Relaxed structures from a DFT study of the Σ9 (11 11 -1)/(-1-11)[1-10] asymmetric tilt grain boundary in fcc Ir

They can include metastable forms and reference structures, such as a clean host or a free molecule. Learned potentials proposed many of the starting structures, and made any amorphous part.

One form of the boundary (Ir147), relaxed in r2SCAN:
147
Lattice="2.7188 0 0 1.3594 21.191 -0.0019 -1.3594 4.8921 36.986" pbc="T T T"
Ir 1.359 1.911 0.12
Ir 1.359 5.756 0.409
Ir 1.359 9.593 0.618
Ir 1.359 13.438 0.857
Ir 1.359 17.275 1.095
Ir 1.359 21.103 1.351
Ir 2.719 3.735 1.599
Ir 2.719 7.599 1.855
Ir 2.719 11.438 2.093
Ir 2.719 15.277 2.302
Ir 2.719 19.097 2.618
Ir 1.359 1.714 2.858
Ir 1.359 5.565 3.104
Ir 1.359 9.448 3.337
Ir 1.359 13.268 3.553
Ir 1.359 17.076 3.819
Ir 1.359 20.899 4.086
Ir 2.719 3.54 4.324
Ir 2.719 7.436 4.541
Ir 2.719 11.315 4.832
Ir 2.719 15.097 4.955
Ir 2.719 18.863 5.338
Ir 1.359 1.519 5.561
Ir 1.359 5.413 5.773
Ir 1.359 9.277 6.019
Ir 1.359 13.235 6.326
Ir 1.359 20.646 6.88
Ir 0 3.41 7.02
Ir 2.719 7.246 7.225
Ir 2.719 15.408 7.443
Ir 1.359 17.828 7.383
Ir 2.719 11.149 7.471
Ir 1.359 1.394 8.206
Ir 1.359 5.232 8.485
Ir 1.359 9.108 8.71
Ir 2.719 13.83 9.623
Ir 1.359 16.196 9.583
Ir 2.719 18.536 9.595
Ir 1.359 20.837 9.596
Ir 0 3.213 9.68
Ir 1.359 11.527 9.689
Ir 2.719 7.146 9.817
Ir 1.359 8.36 11.784
Ir 1.359 13.046 11.819
Ir 2.719 15.396 11.827
Ir 1.359 17.763 11.808
Ir 2.719 20.137 11.781
Ir 1.359 22.488 11.759
Ir 1.359 3.658 11.88
Ir 2.719 10.678 11.862
Ir 0 5.937 11.985
Ir 2.719 16.968 14.012
Ir 1.359 19.319 14.024
Ir 2.719 21.681 14.001
Ir 0 2.82 14.074
Ir 1.359 5.169 14.121
Ir 0 7.552 14.092
Ir 1.359 9.891 14.063
Ir 2.719 12.257 14.05
Ir 1.359 14.619 14.052
Ir 2.719 18.537 16.249
Ir 1.359 20.9 16.226
Ir 0 4.403 16.322
Ir 1.359 6.764 16.292
Ir 0 9.108 16.294
Ir 1.359 11.458 16.284
Ir 2.719 13.814 16.252
Ir 1.359 16.179 16.258
Ir 2.719 23.249 16.273
Ir 1.359 3.621 18.512
Ir 0 5.975 18.524
Ir 1.359 8.333 18.526
Ir 0 10.688 18.511
Ir 1.359 13.04 18.493
Ir 2.719 15.391 18.475
Ir 1.359 17.746 18.461
Ir 2.719 20.104 18.463
Ir 1.359 22.459 18.474
Ir 0 2.831 20.713
Ir 0 7.543 20.738
Ir 1.359 9.901 20.728
Ir 0 12.266 20.734
Ir 1.359 14.622 20.702
Ir 2.719 16.971 20.692
Ir 1.359 19.316 20.694
Ir 2.719 21.677 20.665
Ir 1.359 5.18 20.76
Ir 1.359 11.461 22.935
Ir 0 13.823 22.936
Ir 1.359 16.189 22.923
Ir 2.719 18.528 22.894
Ir 1.359 20.911 22.866
Ir 2.719 23.259 22.912
Ir 0 4.399 22.985
Ir 1.359 6.761 22.963
Ir 0 9.112 22.975
Ir 2.719 20.143 25.002
Ir 0 15.401 25.125
Ir 1.359 22.422 25.106
Ir 1.359 3.592 25.227
Ir 0 5.942 25.205
Ir 1.359 8.317 25.179
Ir 0 10.684 25.16
Ir 1.359 13.034 25.167
Ir 1.359 17.72 25.202
Ir 0 18.933 27.17
Ir 1.359 14.553 27.298
Ir 2.719 22.867 27.307
Ir 1.359 5.243 27.391
Ir 0 7.544 27.391
Ir 1.359 9.884 27.404
Ir 0 12.25 27.364
Ir 1.359 16.972 28.276
Ir 1.359 20.848 28.501
Ir 1.359 24.686 28.781
Ir 0 10.672 29.543
Ir 0 14.93 29.515
Ir 1.359 8.252 29.604
Ir 0 18.834 29.762
Ir 2.719 22.67 29.966
Ir 1.359 5.434 30.107
Ir 1.359 12.845 30.66
Ir 1.359 16.803 30.968
Ir 1.359 20.667 31.214
Ir 1.359 24.56 31.425
Ir 0 7.216 31.649
Ir 0 10.982 32.031
Ir 0 14.765 32.155
Ir 0 18.644 32.446
Ir 0 22.54 32.662
Ir 1.359 5.181 32.9
Ir 1.359 9.004 33.168
Ir 1.359 12.812 33.434
Ir 1.359 16.632 33.649
Ir 1.359 20.515 33.882
Ir 1.359 24.366 34.129
Ir 0 6.983 34.368
Ir 0 10.803 34.684
Ir 0 14.642 34.893
Ir 0 18.481 35.131
Ir 0 22.345 35.387
Ir 1.359 4.977 35.635
Ir 1.359 8.805 35.891
Ir 1.359 12.642 36.13
Ir 1.359 16.487 36.368
Ir 1.359 20.324 36.577
Ir 1.359 24.169 36.867

One form of the boundary (Ir143), relaxed in r2SCAN:
143
Lattice="2.7188 0 0 1.3594 21.191 0.0014 -1.3594 0.5961 35.8951" pbc="T T T"
Ir 0.68 10.596 0
Ir 3.399 14.446 0.278
Ir 3.399 18.284 0.516
Ir 2.039 0.916 0.74
Ir 2.039 4.734 0.963
Ir 2.039 8.575 1.235
Ir 2.039 12.432 1.482
Ir 2.039 16.282 1.758
Ir 2.039 20.114 1.991
Ir 0.68 2.747 2.212
Ir 0.68 6.552 2.433
Ir 0.68 10.413 2.681
Ir 3.399 14.272 2.977
Ir 3.399 18.114 3.242
Ir 2.039 0.762 3.471
Ir 2.039 4.571 3.694
Ir 2.039 8.366 3.906
Ir 2.039 12.253 4.16
Ir 2.039 16.1 4.475
Ir 2.039 19.97 4.702
Ir 0.68 2.597 4.938
Ir 0.68 6.395 5.183
Ir 0.68 10.185 5.356
Ir 3.399 14.09 5.747
Ir 3.399 17.98 5.942
Ir 2.039 0.597 6.181
Ir 2.039 4.414 6.423
Ir 2.039 8.228 6.638
Ir 2.039 11.92 6.758
Ir 2.039 16.07 7.168
Ir 2.039 19.798 7.447
Ir 0.68 2.409 7.664
Ir 0.68 6.286 7.904
Ir 0.68 10.071 8.046
Ir 2.039 13.849 8.233
Ir 3.399 17.791 8.693
Ir 2.039 0.409 8.923
Ir 2.039 4.251 9.13
Ir 2.039 11.33 10.085
Ir 2.039 6.635 10.194
Ir 2.039 16.052 10.17
Ir 2.039 19.614 10.166
Ir 0.68 2.307 10.292
Ir 0.68 8.919 10.266
Ir 0.68 13.669 10.344
Ir 2.039 3.459 12.307
Ir 2.039 17.615 12.338
Ir 0.68 5.781 12.382
Ir 2.039 8.137 12.416
Ir 0.68 10.514 12.411
Ir 0.68 15.271 12.397
Ir 3.399 19.944 12.4
Ir 0.68 1.053 12.477
Ir 2.039 12.833 12.476
Ir 2.039 0.282 14.636
Ir 0.68 2.655 14.603
Ir 2.039 4.992 14.591
Ir 0.68 7.346 14.625
Ir 2.039 9.717 14.615
Ir 2.039 14.437 14.623
Ir 0.68 16.8 14.592
Ir 2.039 19.127 14.634
Ir 0.68 12.065 14.656
Ir 2.039 1.869 16.81
Ir 0.68 4.214 16.823
Ir 2.039 6.554 16.842
Ir 0.68 8.918 16.825
Ir 0.68 13.651 16.846
Ir 2.039 16.012 16.811
Ir 2.039 11.286 16.852
Ir 0.68 18.358 16.854
Ir 2.039 20.697 16.861
Ir 0.68 1.092 19.034
Ir 2.039 3.431 19.041
Ir 2.039 8.138 19.049
Ir 0.68 10.503 19.043
Ir 0.68 5.777 19.084
Ir 2.039 12.871 19.07
Ir 0.68 15.235 19.053
Ir 2.039 17.576 19.072
Ir 0.68 19.921 19.085
Ir 2.039 9.724 21.239
Ir 0.68 2.662 21.261
Ir 2.039 4.989 21.303
Ir 0.68 7.353 21.272
Ir 0.68 12.073 21.28
Ir 2.039 14.443 21.27
Ir 0.68 16.798 21.305
Ir 2.039 19.134 21.292
Ir 0.68 21.508 21.259
Ir 0.68 8.956 23.42
Ir 2.039 20.737 23.418
Ir -0.68 1.845 23.495
Ir 2.039 6.518 23.498
Ir 2.039 11.275 23.484
Ir 0.68 13.652 23.479
Ir 2.039 16.008 23.513
Ir 0.68 4.175 23.557
Ir 0.68 18.33 23.589
Ir 2.039 8.121 25.551
Ir 2.039 12.871 25.629
Ir 2.039 19.483 25.603
Ir 0.68 2.175 25.729
Ir 0.68 5.737 25.725
Ir 0.68 15.154 25.701
Ir 0.68 10.46 25.81
Ir 0.68 17.538 26.765
Ir 0.68 21.38 26.972
Ir -0.68 3.999 27.202
Ir 0.68 7.941 27.662
Ir 2.039 11.718 27.849
Ir 2.039 15.503 27.991
Ir 2.039 19.38 28.231
Ir 0.68 1.991 28.448
Ir 0.68 5.719 28.727
Ir 0.68 9.87 29.137
Ir 0.68 13.562 29.257
Ir 0.68 17.375 29.472
Ir 0.68 21.192 29.714
Ir -0.68 3.809 29.953
Ir -0.68 7.699 30.148
Ir 2.039 11.605 30.539
Ir 2.039 15.394 30.712
Ir 2.039 19.193 30.957
Ir 0.68 1.82 31.193
Ir 0.68 5.689 31.42
Ir 0.68 9.537 31.735
Ir 0.68 13.423 31.989
Ir 0.68 17.218 32.201
Ir 0.68 21.027 32.424
Ir -0.68 3.676 32.654
Ir -0.68 7.518 32.918
Ir 2.039 11.377 33.214
Ir 2.039 15.238 33.462
Ir 2.039 19.042 33.683
Ir 0.68 1.676 33.904
Ir 0.68 5.507 34.138
Ir 0.68 9.358 34.413
Ir 0.68 13.214 34.66
Ir 0.68 17.055 34.932
Ir 0.68 20.873 35.155
Ir -0.68 3.506 35.379
Ir -0.68 7.343 35.617

One form of the boundary (Ir138), relaxed in r2SCAN:
138
Lattice="2.7188 0 0 1.3594 21.191 0.0039 0 0.4241 34.7263" pbc="T T T"
Ir 0 0 0
Ir 2.719 3.829 0.228
Ir 2.719 7.662 0.473
Ir 2.719 11.51 0.723
Ir 2.719 15.358 0.984
Ir 2.719 19.192 1.232
Ir 1.359 1.837 1.502
Ir 1.359 5.661 1.73
Ir 1.359 9.49 1.964
Ir 1.359 13.345 2.218
Ir 1.359 17.185 2.476
Ir 1.359 21.021 2.701
Ir 2.719 3.675 2.963
Ir 2.719 7.498 3.196
Ir 2.719 11.333 3.413
Ir 2.719 15.178 3.719
Ir 2.719 19.02 3.954
Ir 1.359 1.681 4.199
Ir 1.359 5.498 4.436
Ir 1.359 9.314 4.648
Ir 1.359 13.13 4.93
Ir 1.359 16.993 5.196
Ir 1.359 20.898 5.416
Ir 2.719 3.507 5.724
Ir 2.719 7.324 5.931
Ir 2.719 11.122 6.068
Ir 2.719 14.912 6.366
Ir 2.719 18.902 6.593
Ir 1.359 1.497 6.967
Ir 1.359 5.324 7.165
Ir 1.359 9.199 7.38
Ir 1.359 20.787 8.171
Ir 2.719 3.339 8.423
Ir 1.359 13.564 8.365
Ir 2.719 7.159 8.579
Ir 2.719 11.22 8.603
Ir 2.719 15.922 8.646
Ir 1.359 18.163 8.661
Ir 2.719 0.219 10.636
Ir 1.359 2.592 10.61
Ir 2.719 4.953 10.592
Ir 2.719 9.629 10.721
Ir 1.359 11.997 10.732
Ir 2.719 14.309 10.741
Ir 1.359 7.295 10.767
Ir 1.359 16.678 10.827
Ir 2.719 19.07 10.767
Ir 2.719 1.793 12.867
Ir 1.359 4.144 12.852
Ir 2.719 6.483 12.94
Ir 1.359 8.843 12.912
Ir 2.719 11.193 12.946
Ir 1.359 13.562 12.949
Ir 2.719 20.655 12.893
Ir 2.719 15.902 12.996
Ir 1.359 18.281 12.965
Ir 1.359 1.004 15.131
Ir 2.719 3.353 15.093
Ir 1.359 5.695 15.119
Ir 2.719 8.063 15.135
Ir 1.359 10.414 15.145
Ir 2.719 12.763 15.149
Ir 1.359 19.85 15.135
Ir 1.359 15.119 15.186
Ir 2.719 17.493 15.17
Ir 1.359 2.569 17.349
Ir 2.719 4.917 17.336
Ir 1.359 7.277 17.34
Ir 2.719 9.63 17.349
Ir 0 0.215 17.363
Ir 1.359 11.991 17.377
Ir 2.719 14.345 17.386
Ir 1.359 16.704 17.39
Ir 2.719 19.053 17.377
Ir 2.719 6.503 19.54
Ir 2.719 1.771 19.591
Ir 1.359 4.129 19.556
Ir 1.359 8.858 19.577
Ir 2.719 11.207 19.581
Ir 1.359 13.558 19.591
Ir 2.719 15.927 19.607
Ir 1.359 18.269 19.634
Ir 2.719 20.617 19.595
Ir 1.359 5.719 21.73
Ir 1.359 0.966 21.833
Ir 2.719 3.341 21.762
Ir 2.719 8.059 21.777
Ir 1.359 10.428 21.78
Ir 2.719 12.778 21.814
Ir 1.359 15.138 21.786
Ir 2.719 17.478 21.874
Ir 1.359 19.829 21.859
Ir 2.719 4.944 23.899
Ir 1.359 2.552 23.959
Ir 1.359 7.313 23.986
Ir 2.719 9.624 23.994
Ir 1.359 11.993 24.006
Ir 2.719 14.326 23.959
Ir 1.359 16.669 24.134
Ir 2.719 19.029 24.116
Ir 1.359 21.402 24.091
Ir 2.719 3.459 26.065
Ir 1.359 5.7 26.08
Ir 1.359 10.402 26.123
Ir 1.359 14.463 26.147
Ir 1.359 18.283 26.303
Ir 2.719 8.058 26.362
Ir 2.719 0.834 26.555
Ir 2.719 12.422 27.346
Ir 2.719 16.297 27.561
Ir 2.719 20.124 27.759
Ir 1.359 2.719 28.133
Ir 1.359 6.709 28.36
Ir 1.359 10.5 28.659
Ir 1.359 14.297 28.795
Ir 1.359 18.115 29.002
Ir 2.719 0.723 29.31
Ir 2.719 4.628 29.53
Ir 2.719 8.492 29.796
Ir 2.719 12.307 30.078
Ir 2.719 16.123 30.29
Ir 2.719 19.94 30.527
Ir 1.359 2.602 30.772
Ir 1.359 6.444 31.007
Ir 1.359 10.288 31.313
Ir 1.359 14.124 31.53
Ir 1.359 17.947 31.763
Ir 2.719 0.601 32.025
Ir 2.719 4.436 32.25
Ir 2.719 8.276 32.508
Ir 2.719 12.131 32.762
Ir 2.719 15.961 32.996
Ir 2.719 19.784 33.224
Ir 1.359 2.43 33.495
Ir 1.359 6.263 33.742
Ir 1.359 10.112 34.004
Ir 1.359 13.959 34.254
Ir 1.359 17.793 34.498
